Relaxed crystal structures

Si2BP (I-42d), relaxed in r2SCAN:
{"group": "I-42d", "cell": {"a": 4.964, "c": 9.854}, "sites": [["Si", "8d", 0.2013, 0.25, 0.125], ["B", "4a", 0, 0, 0], ["P", "4b", 0, 0, 0.5]]}

ZnSiP2 (I-42d), relaxed in r2SCAN:
{"group": "I-42d", "cell": {"a": 5.377, "c": 10.459}, "sites": [["Zn", "4a", 0, 0, 0], ["Si", "4b", 0, 0, 0.5], ["P", "8d", 0.2672, 0.25, 0.125]]}
